Relaxed structures from a DFT study of B on Si's site next to a vacancy of Si in SiGe (F-43m)

They can include metastable forms and reference structures, such as a clean host or a free molecule. Learned potentials proposed many of the starting structures, and made any amorphous part.

A periodic cell (BGe128Si126, net moment 1 μB), relaxed in HSE06:
255
Lattice="-11.1025 11.1025 11.1025 11.1025 -11.1025 11.1025 11.1025 11.1025 -11.1025" pbc="T T T"
Ge 11.105 11.095 -8.323
Si 6.939 9.713 -6.936
Si 12.494 9.702 -6.943
Si 9.708 12.486 -6.933
Ge 8.327 5.555 -5.553
Ge 11.101 8.324 -5.552
Ge 5.547 8.338 -5.539
Ge 8.313 11.105 -5.538
Si 4.162 4.165 -4.162
Si 9.714 4.171 -4.163
Si 6.937 6.946 -4.16
Si 12.492 6.921 -4.183
Si 9.709 9.715 -4.16
Si 4.154 9.731 -4.146
Si 6.913 12.496 -4.142
Ge 13.876 2.774 -2.771
Ge 16.65 5.549 -2.776
Ge 5.547 5.556 -2.775
Ge 11.101 5.557 -2.775
Ge 8.314 8.341 -2.767
Ge 13.873 8.318 -2.785
Ge 11.089 11.107 -2.771
Ge 8.296 13.885 -2.755
Ge 2.782 19.399 -2.755
Ge 2.767 8.355 -2.748
Ge 5.515 11.133 -2.73
Si 9.713 1.388 -1.387
Si 15.267 1.384 -1.386
Si 1.388 4.163 -1.386
Si 6.936 4.167 -1.389
Si 12.486 4.165 -1.386
Si 18.041 4.161 -1.388
Si 4.159 6.947 -1.386
Si 9.705 6.949 -1.387
Si 15.263 6.939 -1.388
Si 6.916 9.735 -1.376
Si 12.482 9.714 -1.392
Si 9.695 12.503 -1.379
Si 6.891 15.291 -1.363
Si 4.189 17.995 -1.363
Si 1.4 20.798 -1.379
Si 1.392 9.758 -1.348
Si 4.077 12.512 -1.324
Si 1.41 15.179 -1.324
Ge 5.548 2.775 -0.001
Ge 11.097 2.779 0.002
Ge 16.66 2.769 0.001
Ge 2.775 5.555 0.002
Ge 8.313 5.563 0.001
Ge 13.871 5.558 0.001
Ge 5.517 8.357 0.008
Ge 11.075 8.353 0.001
Ge 8.256 11.169 0.009
Ge 5.35 14.051 0.033
Ge 2.947 16.456 0.032
Ge 0.066 19.359 0.009
Ge 2.62 11.232 0.135
Ge 0.128 13.723 0.135
B 1.366 12.468 1.34
Si 9.714 -1.388 1.387
Si 1.388 1.384 1.388
Si 6.935 1.386 1.387
Si 12.492 1.39 1.387
Si 18.055 1.372 1.387
Si -1.387 4.162 1.387
Si 4.162 4.164 1.392
Si 9.705 4.17 1.387
Si 15.272 4.171 1.387
Si 1.389 6.948 1.387
Si 6.919 6.958 1.387
Si 12.474 6.954 1.387
Si -1.343 9.76 1.384
Si 4.104 9.762 1.372
Si 9.673 9.754 1.391
Si 6.822 12.602 1.393
Si -1.341 15.207 1.372
Si 1.499 17.926 1.394
Si -1.349 20.776 1.391
Ge 0.129 11.232 2.658
Ge 5.508 16.613 2.714
Ge 8.325 -2.777 2.781
Ge 5.548 -0.004 2.776
Ge 11.103 0.001 2.775
Ge 16.656 -0.004 2.775
Ge -2.774 2.772 2.774
Ge 2.774 2.773 2.781
Ge 8.322 2.775 2.774
Ge 13.882 2.78 2.774
Ge 0.004 5.553 2.77
Ge 5.553 5.553 2.78
Ge 11.097 5.554 2.775
Ge 2.779 8.335 2.777
Ge 8.319 8.333 2.777
Ge -2.745 8.359 2.769
Ge 5.534 11.102 2.759
Ge 11.094 11.106 2.78
Ge 2.424 13.527 2.772
Ge -2.768 13.882 2.777
Ge 8.304 13.893 2.776
Ge -0.002 16.637 2.76
Ge -2.77 19.422 2.777
Ge 2.789 19.408 2.777
Si 1.377 9.751 4.117
Si -1.352 12.481 4.117
Si 4.138 12.488 4.124
Si 1.385 15.241 4.124
Si 6.914 15.286 4.145
Si 4.183 18.019 4.146
Si 9.711 -4.166 4.166
Si 15.265 -4.159 4.17
Si 6.936 -1.391 4.166
Si 12.488 -1.393 4.16
Si 4.166 1.386 4.17
Si 9.709 1.386 4.16
Si 15.265 1.385 4.161
Si 1.381 4.164 4.168
Si 6.943 4.163 4.171
Si 12.487 4.164 4.161
Si -1.382 6.946 4.154
Si 4.162 6.941 4.163
Si 9.712 6.94 4.167
Si 6.933 9.724 4.158
Si 12.485 9.709 4.17
Si 9.701 12.495 4.159
Si -4.162 15.265 4.163
Si -1.379 18.036 4.158
Ge 13.874 -0.003 5.546
Ge 11.098 2.772 5.546
Ge 16.649 2.778 5.548
Ge 13.88 5.547 5.548
Ge -2.771 5.556 5.539
Ge 5.554 8.327 5.55
Ge 0.004 8.35 5.525
Ge -2.753 11.107 5.525
Ge 8.323 11.102 5.55
Ge 5.524 13.89 5.522
Ge 2.787 16.628 5.523
Ge 8.317 -5.55 5.552
Ge 13.875 -5.543 5.561
Ge 5.552 -2.784 5.553
Ge 11.1 -2.777 5.554
Ge 2.773 -0.006 5.551
Ge 8.325 -0.002 5.554
Ge -0.011 2.775 5.56
Ge 5.559 2.773 5.561
Ge 8.338 5.548 5.563
Ge 2.776 5.551 5.551
Ge 11.105 8.314 5.565
Ge 2.758 11.091 5.551
Ge -5.552 13.879 5.551
Ge -0.012 13.862 5.551
Si 9.712 -6.939 6.94
Si 6.938 -4.164 6.943
Si 4.162 -1.389 6.941
Si 9.713 -1.389 6.941
Si 1.381 1.386 6.941
Si 12.476 1.374 6.927
Si -1.405 4.17 6.949
Si 4.164 4.163 6.94
Si 15.261 4.159 6.939
Si -4.154 6.949 6.919
Si 6.945 6.937 6.942
Si 1.386 6.953 6.923
Si -6.933 9.698 6.949
Si -1.384 9.719 6.929
Si 4.17 9.714 6.94
Si 9.715 9.709 6.942
Si -4.151 12.49 6.923
Si 1.387 12.491 6.941
Si 6.921 12.492 6.92
Si 4.158 15.261 6.94
Si 12.491 -4.148 6.955
Si 6.954 1.389 6.955
Si 9.731 4.154 6.957
Si 12.496 6.913 6.96
Ge 13.876 -8.328 8.326
Ge 11.101 -5.548 8.329
Ge 8.326 -2.776 8.33
Ge 5.553 0 8.33
Ge 11.096 -0.006 8.333
Ge 2.774 2.774 8.326
Ge 13.861 2.758 8.306
Ge 5.556 5.548 8.328
Ge -5.539 5.563 8.298
Ge -0.001 5.561 8.318
Ge -2.772 8.331 8.318
Ge 2.774 8.327 8.325
Ge 8.341 8.315 8.335
Ge -5.542 11.102 8.318
Ge -0.002 11.101 8.328
Ge 5.556 11.101 8.328
Ge 11.107 11.09 8.332
Ge -2.776 13.877 8.325
Ge 8.318 13.874 8.318
Ge 8.354 2.768 8.355
Ge 11.134 5.515 8.374
Si 9.715 -4.162 9.718
Si 6.94 -1.386 9.718
Si 4.163 1.389 9.717
Si 1.384 4.166 9.709
Si 6.947 4.16 9.717
Si -1.391 6.941 9.71
Si 4.166 6.936 9.713
Si 9.734 6.916 9.726
Si -4.162 9.713 9.71
Si 1.388 9.713 9.715
Si 6.948 9.706 9.716
Si -6.937 12.487 9.709
Si 9.714 12.483 9.71
Si 9.757 1.393 9.755
Ge 11.101 -8.33 11.1
Ge 8.328 -5.551 11.101
Ge 5.551 -2.774 11.101
Ge 11.104 -2.767 11.098
Ge 2.771 -0.001 11.1
Ge 8.335 0.002 11.098
Ge -0.007 2.782 11.104
Ge 5.554 2.776 11.105
Ge 2.774 5.549 11.102
Ge 8.356 5.517 11.111
Ge -2.784 5.561 11.102
Ge -5.542 8.32 11.102
Ge -0.003 8.325 11.102
Ge 5.563 8.314 11.104
Ge -8.321 11.097 11.104
Ge -2.778 11.101 11.102
Ge 2.778 11.098 11.104
Ge 8.352 11.076 11.104
Si 6.957 -4.145 12.488
Si 4.161 -1.386 12.489
Si 1.383 1.389 12.491
Si 6.947 1.389 12.489
Si -1.399 4.168 12.489
Si 4.164 4.163 12.494
Si -4.173 6.93 12.5
Si 1.385 6.935 12.49
Si 6.957 6.919 12.49
Si -6.935 9.704 12.489
Si 4.169 9.706 12.49
Ge 5.563 -5.539 13.875
Ge 2.771 -2.773 13.877
Ge 5.553 0.004 13.873
Ge 2.772 2.774 13.884
Ge -0.005 5.549 13.879
Ge 5.553 5.553 13.883
Ge 2.775 8.323 13.876
Si 6.94 -6.94 15.263
Si 4.162 -4.162 15.263
Si 6.945 -1.381 15.257
Si 4.164 1.382 15.27
Si 1.385 4.167 15.272
Ge 5.555 -2.77 16.642
Ge 2.774 -0.011 16.662
Ge -0.007 2.774 16.654
Si 1.385 1.382 18.043

A periodic cell (BGe128Si126, net moment 1 μB), relaxed in HSE06:
255
Lattice="-11.1025 11.1025 11.1025 11.1025 -11.1025 11.1025 11.1025 11.1025 -11.1025" pbc="T T T"
Ge 11.099 11.096 -8.323
Si 9.706 6.939 -6.941
Si 6.932 9.723 -6.927
Si 12.495 9.699 -6.946
Si 9.707 12.488 -6.928
Ge 11.097 8.324 -5.557
Ge 8.315 5.56 -5.549
Ge 5.543 8.362 -5.515
Ge 8.31 11.111 -5.528
Ge 5.545 13.886 -5.54
Si 4.163 4.167 -4.158
Si 9.706 4.172 -4.164
Si 12.495 6.917 -4.2
Si 6.932 6.951 -4.154
Si 9.709 9.716 -4.16
Si 4.157 9.766 -4.107
Si 6.913 12.504 -4.126
Si 4.16 15.269 -4.146
Ge 2.779 2.776 -2.77
Ge 16.648 5.545 -2.788
Ge 5.545 5.559 -2.769
Ge 11.103 5.554 -2.785
Ge 8.315 8.343 -2.766
Ge 13.876 8.308 -2.799
Ge 11.099 11.103 -2.775
Ge 2.772 19.42 -2.766
Ge 2.767 8.365 -2.74
Ge 5.514 11.188 -2.667
Ge 2.774 13.897 -2.738
Ge 8.308 13.886 -2.745
Si 9.713 1.389 -1.389
Si 15.266 1.391 -1.39
Si 6.935 4.168 -1.387
Si 12.486 4.165 -1.391
Si 9.711 6.947 -1.391
Si 15.264 6.934 -1.396
Si 4.157 6.951 -1.382
Si 6.922 9.737 -1.369
Si 12.491 9.706 -1.4
Si 4.148 18.019 -1.365
Si 1.384 20.812 -1.384
Si 1.399 9.773 -1.34
Si 1.376 15.221 -1.314
Si 4.103 12.604 -1.213
Ge 13.883 0.003 0.001
Ge 19.425 0.002 -0.001
Ge 5.551 2.775 0.003
Ge 11.098 2.779 0
Ge 16.652 2.781 -0.002
Ge 2.769 5.557 0.001
Ge 8.318 5.562 -0.001
Ge 13.874 5.553 -0.003
Ge 11.096 8.333 -0.002
Ge 5.518 8.359 0.01
Ge 8.312 11.126 0.008
Ge 2.8 16.605 0.043
Ge 0.121 13.735 0.139
Ge 2.627 11.25 0.155
Ge 5.516 14.075 0.21
B 1.356 12.477 1.345
Si 15.271 -1.389 1.39
Si 20.811 -1.388 1.391
Si 1.384 1.385 1.388
Si 6.939 1.386 1.39
Si 12.488 1.388 1.388
Si 18.038 1.391 1.39
Si 4.158 4.165 1.388
Si 9.708 4.169 1.388
Si 15.268 4.171 1.389
Si 1.383 6.949 1.387
Si 12.485 6.942 1.389
Si 6.922 6.957 1.384
Si 9.707 9.726 1.394
Si -1.35 9.76 1.382
Si 4.109 9.765 1.377
Si 6.927 12.529 1.418
Si -1.357 15.212 1.372
Si 1.387 18.02 1.374
Ge 5.522 16.437 2.549
Ge 0.119 11.234 2.66
Ge 13.881 -2.77 2.782
Ge 19.421 -2.772 2.781
Ge 5.546 -0.007 2.77
Ge 11.098 -0.005 2.779
Ge 16.651 0.005 2.781
Ge -2.776 2.776 2.778
Ge 2.772 2.773 2.779
Ge 8.328 2.774 2.779
Ge 13.878 2.779 2.78
Ge -0.001 5.555 2.773
Ge 5.551 5.553 2.773
Ge 11.101 5.55 2.778
Ge 2.777 8.336 2.774
Ge 8.326 8.327 2.776
Ge -2.748 8.357 2.772
Ge 5.55 11.09 2.766
Ge 2.411 13.522 2.787
Ge -0.026 16.652 2.756
Ge 2.772 19.403 2.756
Si 4.169 17.911 4.022
Si 6.931 -1.406 4.15
Si 1.373 9.752 4.114
Si -1.365 12.479 4.116
Si 4.139 12.481 4.117
Si 1.362 15.242 4.114
Si 6.927 15.245 4.113
Si 15.267 -4.144 4.184
Si 12.491 -1.384 4.172
Si 4.166 1.384 4.164
Si 9.715 1.384 4.169
Si 15.263 1.392 4.172
Si -4.163 4.163 4.169
Si 1.381 4.165 4.167
Si 6.939 4.163 4.164
Si 12.488 4.162 4.17
Si -1.388 6.944 4.16
Si 4.162 6.942 4.157
Si 9.713 6.937 4.167
Si 15.267 6.935 4.169
Si -4.162 9.714 4.16
Si 6.94 9.714 4.164
Si 12.497 9.7 4.173
Ge 5.54 -2.855 5.471
Ge 2.774 -0.01 5.543
Ge 8.321 -0.013 5.548
Ge 2.78 5.551 5.545
Ge 5.552 8.324 5.548
Ge 0.002 8.35 5.525
Ge -2.759 11.105 5.527
Ge 2.757 11.089 5.546
Ge -0.026 13.862 5.546
Ge 5.528 13.88 5.514
Ge 2.783 16.611 5.498
Ge 13.879 -5.537 5.566
Ge 11.1 -2.775 5.553
Ge 13.874 0.012 5.569
Ge -0.009 2.775 5.56
Ge 5.559 2.77 5.556
Ge 11.105 2.772 5.565
Ge 8.329 5.547 5.557
Ge 13.878 5.548 5.561
Ge -2.776 5.556 5.553
Ge -5.549 8.326 5.553
Ge 11.104 8.313 5.565
Ge 8.331 11.098 5.55
Ge -5.554 13.88 5.553
Si 6.931 -4.177 6.917
Si 4.163 -1.434 6.891
Si 9.714 -1.388 6.94
Si 1.387 1.383 6.937
Si 6.951 1.381 6.947
Si 4.165 4.161 6.936
Si -4.163 6.94 6.944
Si 6.938 6.937 6.939
Si 1.394 6.955 6.916
Si -6.938 9.708 6.944
Si -1.386 9.719 6.928
Si 4.169 9.716 6.935
Si 9.714 9.709 6.944
Si -4.153 12.49 6.925
Si 1.384 12.493 6.931
Si 6.924 12.49 6.915
Si 4.158 15.256 6.925
Si 12.492 -4.142 6.957
Si 12.493 1.393 6.967
Si -1.399 4.171 6.954
Si 9.715 4.158 6.951
Si 12.487 6.917 6.964
Ge 11.096 -5.547 8.321
Ge 8.32 -2.782 8.314
Ge 5.551 -0.031 8.297
Ge 11.096 0 8.341
Ge 2.779 2.771 8.322
Ge 5.553 5.547 8.327
Ge -5.554 5.56 8.339
Ge 0.014 5.561 8.311
Ge -2.769 8.331 8.321
Ge 2.776 8.33 8.322
Ge 8.325 8.322 8.33
Ge -5.544 11.102 8.32
Ge -0.002 11.104 8.324
Ge 5.551 11.106 8.323
Ge 11.101 11.1 8.329
Ge -2.779 13.877 8.326
Ge 2.771 13.878 8.322
Ge 8.315 13.878 8.312
Ge 8.348 2.764 8.351
Ge 11.106 5.524 8.368
Si 6.937 -6.937 9.709
Si 12.485 -6.938 9.713
Si 9.713 -4.158 9.711
Si 6.938 -1.395 9.707
Si -1.39 1.394 9.722
Si 4.166 1.37 9.698
Si 1.394 4.166 9.707
Si 6.941 4.157 9.714
Si 4.167 6.94 9.711
Si 9.708 6.93 9.719
Si -1.362 6.953 9.698
Si -4.162 9.712 9.71
Si 1.395 9.722 9.711
Si 6.938 9.715 9.713
Si -6.934 12.487 9.715
Si 9.706 12.491 9.708
Si 9.753 1.398 9.758
Si -4.183 4.192 9.762
Ge 11.097 -8.328 11.099
Ge 8.328 -5.548 11.099
Ge 5.551 -2.779 11.097
Ge 11.104 -2.76 11.096
Ge 2.778 -0.009 11.094
Ge 8.329 -0.001 11.092
Ge 0.009 2.778 11.102
Ge 5.552 2.765 11.096
Ge 8.344 5.522 11.108
Ge -2.738 5.569 11.084
Ge 2.779 5.553 11.101
Ge -5.551 8.317 11.092
Ge 0.012 8.333 11.101
Ge 5.558 8.321 11.104
Ge 11.094 8.321 11.101
Ge -8.327 11.098 11.102
Ge -2.777 11.1 11.101
Si 9.713 -6.938 12.49
Si 6.955 -4.147 12.489
Si 4.164 -1.393 12.488
Si 1.395 1.383 12.488
Si 6.942 1.383 12.488
Si -1.38 4.163 12.49
Si 4.166 4.163 12.49
Si -4.175 6.9 12.459
Si 1.395 6.942 12.492
Si 6.95 6.926 12.491
Si -6.94 9.702 12.484
Si -1.395 9.703 12.486
Ge 5.562 -5.543 13.88
Ge 2.78 -2.782 13.88
Ge 0.014 -0.011 13.883
Ge 5.551 -0.002 13.875
Ge -2.738 2.756 13.896
Ge 2.779 2.776 13.88
Ge 8.323 2.78 13.877
Ge 0.008 5.55 13.877
Ge 5.549 5.56 13.888
Ge -2.79 8.302 13.873
Si -1.36 1.374 15.279
Si 4.165 1.385 15.267
Si 1.395 4.17 15.273
Si 6.934 4.165 15.267
Si -1.388 6.933 15.26
Ge -2.79 5.544 16.629
Ge 2.778 -0.004 16.658
Ge 0.013 2.775 16.661
Si 1.395 1.385 18.049
Si -1.395 4.161 18.028

A periodic cell (BGe128Si126, charge -1), relaxed in r2SCAN:
255
Lattice="-11.0935 11.0935 11.0935 11.0935 -11.0935 11.0935 11.0935 11.0935 -11.0935" pbc="T T T"
Ge 11.107 11.074 -8.315
Si 6.938 9.7 -6.934
Si 12.5 9.674 -6.946
Si 9.707 12.468 -6.931
Ge 8.326 5.55 -5.549
Ge 5.543 8.323 -5.543
Ge 11.099 8.314 -5.547
Ge 8.309 11.094 -5.537
Si 4.158 4.16 -4.159
Si 9.707 4.167 -4.154
Si 6.934 6.94 -4.159
Si 12.489 6.914 -4.177
Si 9.704 9.705 -4.159
Si 6.91 12.483 -4.145
Ge 13.868 2.775 -2.765
Ge 5.543 5.552 -2.773
Ge 11.093 5.555 -2.769
Ge 8.307 8.337 -2.764
Ge 13.862 8.316 -2.778
Ge 11.076 11.1 -2.767
Ge 8.284 13.878 -2.756
Ge 2.784 19.378 -2.755
Ge 2.766 8.348 -2.749
Ge 5.507 11.114 -2.746
Si 9.699 1.381 -1.382
Si 15.253 1.381 -1.381
Si 1.392 4.16 -1.38
Si 6.928 4.162 -1.387
Si 12.474 4.16 -1.382
Si 18.027 4.158 -1.385
Si 4.158 6.945 -1.385
Si 9.695 6.945 -1.384
Si 15.251 6.934 -1.385
Si 6.909 9.734 -1.377
Si 12.47 9.709 -1.389
Si 4.081 12.495 -1.353
Si 9.68 12.496 -1.379
Si 1.403 15.173 -1.352
Si 6.874 15.271 -1.364
Si 4.179 17.968 -1.364
Si 1.402 20.774 -1.379
Si 1.393 9.752 -1.348
Ge 0.003 2.767 0
Ge 5.542 2.768 -0.001
Ge 11.085 2.774 0.003
Ge 16.649 2.764 0.002
Ge 2.777 5.551 0.005
Ge 8.304 5.56 0.002
Ge 13.857 5.556 0.002
Ge 0.004 8.331 -0.003
Ge 5.512 8.356 0.007
Ge 11.058 8.355 0.004
Ge 8.226 11.185 0.016
Ge 5.264 14.085 0.007
Ge 2.991 16.36 0.008
Ge 0.091 19.32 0.016
Ge 2.626 11.229 0.121
Ge 0.135 13.72 0.122
B 1.385 12.478 1.334
Si 1.391 1.376 1.387
Si 6.924 1.377 1.386
Si 12.477 1.384 1.387
Si 18.045 1.366 1.386
Si -1.382 4.158 1.386
Si 4.159 4.16 1.391
Si 9.693 4.165 1.386
Si 15.26 4.167 1.386
Si 1.391 6.945 1.387
Si 6.91 6.956 1.386
Si 12.458 6.952 1.386
Si -1.334 9.76 1.384
Si 4.102 9.764 1.371
Si 9.651 9.761 1.387
Si 6.776 12.64 1.377
Si -1.329 15.196 1.371
Si 1.546 17.871 1.379
Si -1.333 20.746 1.387
Ge 5.334 16.432 2.633
Ge 0.143 11.236 2.655
Ge 5.543 -0.017 2.776
Ge 11.085 -0.008 2.769
Ge 16.644 -0.009 2.771
Ge -2.767 2.766 2.771
Ge 2.774 2.767 2.779
Ge 8.31 2.769 2.768
Ge 13.868 2.776 2.77
Ge 0.007 5.55 2.767
Ge 5.545 5.55 2.778
Ge 11.084 5.551 2.77
Ge 2.78 8.334 2.774
Ge 8.307 8.334 2.774
Ge -2.737 8.357 2.766
Ge 5.526 11.114 2.755
Ge 11.072 11.107 2.779
Ge 2.457 13.551 2.765
Ge -2.76 13.874 2.774
Ge 8.26 13.91 2.786
Ge 0.02 16.62 2.755
Ge -2.76 19.401 2.774
Ge 2.816 19.355 2.787
Si -1.377 6.943 4.149
Si -4.151 9.717 4.149
Si 1.383 9.752 4.117
Si -1.342 12.477 4.117
Si 4.137 12.495 4.13
Si 9.673 12.501 4.147
Si 1.401 15.231 4.13
Si 9.692 -4.162 4.17
Si 15.251 -4.161 4.163
Si 6.93 -1.4 4.17
Si 12.475 -1.397 4.152
Si 4.164 1.377 4.165
Si 9.696 1.382 4.152
Si 15.254 1.382 4.154
Si 1.382 4.159 4.163
Si 6.932 4.158 4.163
Si 12.475 4.161 4.154
Si 4.157 6.939 4.162
Si 9.7 6.938 4.16
Si 6.922 9.728 4.151
Si 12.468 9.708 4.163
Si -4.155 15.251 4.161
Si -1.366 18.016 4.151
Ge 11.088 -2.778 5.548
Ge 2.773 -0.015 5.547
Ge 8.315 -0.005 5.548
Ge 13.86 -0.01 5.532
Ge 11.083 2.768 5.532
Ge 16.636 2.775 5.54
Ge 2.772 5.548 5.548
Ge 13.868 5.543 5.54
Ge -2.766 5.552 5.531
Ge 0.006 8.347 5.521
Ge 5.55 8.326 5.545
Ge -2.747 11.1 5.521
Ge 8.313 11.099 5.546
Ge -5.546 13.866 5.548
Ge 5.539 13.898 5.515
Ge 2.804 16.634 5.516
Ge 8.312 -5.553 5.561
Ge 13.86 -5.54 5.556
Ge 5.54 -2.779 5.563
Ge -0.009 2.771 5.554
Ge 5.553 2.768 5.556
Ge 8.323 5.544 5.551
Ge 11.093 8.309 5.557
Ge 2.764 11.09 5.551
Ge -0.004 13.858 5.551
Si 9.708 -6.927 6.944
Si 6.939 -4.154 6.945
Si 4.166 -1.384 6.945
Si 9.705 -1.388 6.936
Si 15.245 -1.379 6.938
Si 1.381 1.38 6.933
Si 12.461 1.369 6.906
Si -1.404 4.164 6.94
Si 4.16 4.158 6.935
Si 9.714 4.152 6.939
Si 15.247 4.154 6.929
Si -4.151 6.943 6.908
Si 1.38 6.946 6.922
Si 6.939 6.934 6.935
Si 12.483 6.91 6.949
Si -6.93 9.69 6.94
Si -1.385 9.709 6.927
Si 4.166 9.708 6.939
Si 9.705 9.704 6.934
Si -4.148 12.475 6.922
Si 1.388 12.481 6.941
Si 6.913 12.49 6.916
Si 4.156 15.25 6.934
Si 12.48 -4.145 6.95
Si 6.948 1.387 6.95
Ge 5.545 -5.548 8.321
Ge 11.099 -5.546 8.331
Ge 8.321 -2.772 8.33
Ge 5.547 0.007 8.331
Ge 11.088 -0.005 8.322
Ge 13.839 2.745 8.28
Ge 2.769 2.771 8.32
Ge 8.348 2.766 8.345
Ge 5.551 5.544 8.321
Ge 11.115 5.507 8.349
Ge -5.533 5.56 8.284
Ge -0.012 5.557 8.318
Ge -2.774 8.32 8.314
Ge 2.77 8.319 8.321
Ge 8.337 8.307 8.33
Ge -5.537 11.083 8.317
Ge -0.003 11.091 8.324
Ge 5.555 11.093 8.324
Ge 11.099 11.077 8.327
Ge -2.775 13.864 8.321
Ge 8.315 13.862 8.315
Si 9.711 -4.156 9.714
Si 6.937 -1.382 9.714
Si 4.16 1.393 9.714
Si 9.752 1.394 9.746
Si 1.377 4.161 9.702
Si 6.944 4.158 9.709
Si -1.41 6.925 9.716
Si 4.162 6.929 9.707
Si 9.734 6.909 9.716
Si -4.169 9.685 9.715
Si 1.38 9.7 9.712
Si 6.945 9.696 9.709
Si -6.933 12.472 9.701
Si 9.708 12.47 9.704
Ge 8.323 -5.547 11.094
Ge 5.546 -2.77 11.094
Ge 2.766 0.004 11.093
Ge 8.33 0.005 11.09
Ge -0.017 2.785 11.098
Ge 5.551 2.778 11.099
Ge 2.767 5.543 11.093
Ge 8.356 5.512 11.101
Ge -2.819 5.56 11.114
Ge -5.533 8.276 11.114
Ge -0.014 8.313 11.096
Ge 5.559 8.305 11.095
Ge -8.31 11.078 11.098
Ge -2.781 11.08 11.096
Ge 2.773 11.085 11.097
Ge 8.354 11.058 11.097
Si 6.954 -4.139 12.478
Si 4.157 -1.382 12.479
Si 1.375 1.392 12.48
Si 6.945 1.392 12.48
Si -1.417 4.165 12.48
Si 4.159 4.16 12.485
Si 1.376 6.924 12.48
Si 6.955 6.911 12.479
Si -6.929 9.678 12.48
Si -1.404 9.69 12.49
Si 4.165 9.694 12.479
Si -4.24 6.854 12.564
Ge 5.56 -5.533 13.863
Ge 2.765 -2.766 13.864
Ge 5.549 0.008 13.861
Ge 2.766 2.774 13.873
Ge -0.018 5.544 13.869
Ge 5.55 5.546 13.871
Ge -2.804 8.291 13.863
Ge 2.768 8.31 13.862
Si 6.937 -6.935 15.247
Si 4.157 -4.156 15.247
Si -4.212 4.252 15.229
Si -6.842 6.884 15.231
Si 4.159 1.383 15.257
Si 1.377 4.164 15.259
Ge 5.552 -2.765 16.625
Ge 2.77 -0.009 16.647
Ge -0.016 2.774 16.64
Si 1.379 1.382 18.026
Ge 2.77 2.77 19.413
